Relaxed structures: Fm-3m Ir(111) on P6/mmm YSi2(11-20)

9 cells of Ir(111) on 2 of YSi2(11-20), with [1-10] along [0001]; the film is strained by +0.0% and −2.2% in the plane and +0.7% along its normal. The learned potential PET-MAD placed the film on the substrate, for up to three pairs of terminations. DFT then relaxed up to 6 Å on each side of the interface, with the rest of the substrate held and the rest of the film rigid, and the same atoms of each slab alone.

The interface (Ir54Si24Y12), relaxed in r2SCAN+rVV10:
90
Lattice="-7.9507 0 0 -3.9753 -7.0437 0 0 0 38.4" pbc="T T F"
Si -9.939 -5.813 7.524
Si -5.964 -5.813 7.524
Si -5.966 -1.216 7.527
Si -1.991 -1.216 7.527
Y -7.955 -3.51 7.793
Y -3.98 -3.51 7.793
Y -7.954 -7.038 9.582
Y -3.978 -7.038 9.582
Si -9.941 -4.719 9.608
Si -5.965 -4.719 9.608
Si -5.967 -2.314 9.611
Si -1.992 -2.314 9.611
Si -9.94 -5.877 11.626
Si -5.964 -5.877 11.626
Y -7.952 -3.519 11.638
Y -3.977 -3.519 11.638
Si -5.96 -1.16 11.629
Si -1.984 -1.16 11.629
Y -7.952 -7.033 13.584
Y -3.977 -7.03 13.584
Si -9.95 -4.668 13.629
Si -1.981 -2.355 13.636
Si -5.974 -4.676 13.652
Si -5.963 -2.352 13.654
Si -9.944 -5.818 15.633
Y -7.969 -3.508 15.606
Y -3.97 -3.512 15.608
Si -1.99 -1.196 15.633
Si -5.973 -5.776 15.718
Si -5.967 -1.231 15.71
Y -7.963 -7.026 17.366
Y -3.986 -7.031 17.363
Si -9.951 -4.672 17.782
Si -2.048 -2.346 17.795
Si -5.956 -4.924 17.99
Si -5.996 -2.102 17.965
Ir -8.637 -3.499 19.606
Ir -9.947 -5.902 19.729
Ir -3.318 -3.492 19.681
Ir -2.004 -1.085 19.715
Ir -7.297 -5.826 19.85
Ir -5.974 -3.494 19.845
Ir -4.66 -1.179 19.849
Ir -4.646 -5.834 19.851
Ir -7.296 -1.174 19.852
Ir -8.619 -5.053 22.029
Ir -3.306 -5.06 22.03
Ir -1.984 -2.721 22.001
Ir -3.305 -0.367 22.045
Ir -0.67 -0.369 22.043
Ir -5.964 -5.066 22.122
Ir -7.299 -2.74 22.067
Ir -4.622 -2.735 22.065
Ir -5.962 -0.366 22.05
Ir -11.251 -6.605 24.251
Ir -8.608 -6.604 24.253
Ir -5.955 -6.614 24.278
Ir -9.933 -4.255 24.263
Ir -7.289 -4.261 24.277
Ir -4.621 -4.261 24.28
Ir -8.609 -1.914 24.251
Ir -5.956 -1.916 24.263
Ir -3.3 -1.912 24.253
Ir -9.934 -5.82 26.496
Ir -7.284 -5.82 26.496
Ir -4.634 -5.82 26.496
Ir -8.609 -3.473 26.496
Ir -5.959 -3.473 26.496
Ir -3.308 -3.473 26.496
Ir -7.284 -1.125 26.496
Ir -4.633 -1.125 26.496
Ir -1.983 -1.125 26.496
Ir -8.607 -5.027 28.706
Ir -5.957 -5.027 28.706
Ir -3.307 -5.027 28.706
Ir -7.282 -2.679 28.706
Ir -4.632 -2.679 28.706
Ir -1.982 -2.679 28.706
Ir -5.957 -0.331 28.706
Ir -3.307 -0.331 28.706
Ir -0.657 -0.331 28.706
Ir -11.257 -6.584 30.886
Ir -8.607 -6.584 30.886
Ir -5.957 -6.584 30.886
Ir -9.932 -4.236 30.886
Ir -7.282 -4.236 30.886
Ir -4.632 -4.236 30.886
Ir -8.607 -1.888 30.886
Ir -5.957 -1.888 30.886
Ir -3.307 -1.888 30.886

The strained slab of Fm-3m Ir(111) alone (Ir54), relaxed in r2SCAN+rVV10:
54
Lattice="-7.9507 0 0 -3.9753 -7.0437 0 0 0 25.6" pbc="T T F"
Ir -9.949 -5.843 7.29
Ir -7.299 -5.843 7.29
Ir -4.648 -5.843 7.29
Ir -8.624 -3.495 7.29
Ir -5.973 -3.495 7.29
Ir -3.323 -3.495 7.29
Ir -7.299 -1.147 7.29
Ir -4.648 -1.147 7.29
Ir -1.998 -1.147 7.29
Ir -8.62 -5.042 9.472
Ir -5.97 -5.042 9.472
Ir -3.32 -5.042 9.472
Ir -7.295 -2.694 9.472
Ir -4.645 -2.694 9.472
Ir -1.995 -2.694 9.472
Ir -5.97 -0.346 9.472
Ir -3.32 -0.346 9.472
Ir -0.669 -0.346 9.472
Ir -11.26 -6.59 11.691
Ir -8.61 -6.59 11.691
Ir -5.96 -6.59 11.691
Ir -9.935 -4.242 11.691
Ir -7.285 -4.242 11.691
Ir -4.635 -4.242 11.691
Ir -8.61 -1.895 11.691
Ir -5.96 -1.895 11.691
Ir -3.309 -1.895 11.691
Ir -9.952 -5.809 13.922
Ir -7.301 -5.809 13.922
Ir -4.651 -5.809 13.922
Ir -8.627 -3.462 13.922
Ir -5.976 -3.462 13.922
Ir -3.326 -3.462 13.922
Ir -7.301 -1.114 13.922
Ir -4.651 -1.114 13.922
Ir -2.001 -1.114 13.922
Ir -8.625 -5.016 16.132
Ir -5.975 -5.016 16.132
Ir -3.325 -5.016 16.132
Ir -7.3 -2.668 16.132
Ir -4.65 -2.668 16.132
Ir -1.999 -2.668 16.132
Ir -5.975 -0.321 16.132
Ir -3.325 -0.321 16.132
Ir -0.674 -0.321 16.132
Ir -11.275 -6.573 18.312
Ir -8.625 -6.573 18.312
Ir -5.975 -6.573 18.312
Ir -9.95 -4.225 18.312
Ir -7.3 -4.225 18.312
Ir -4.649 -4.225 18.312
Ir -8.625 -1.877 18.312
Ir -5.974 -1.877 18.312
Ir -3.324 -1.877 18.312
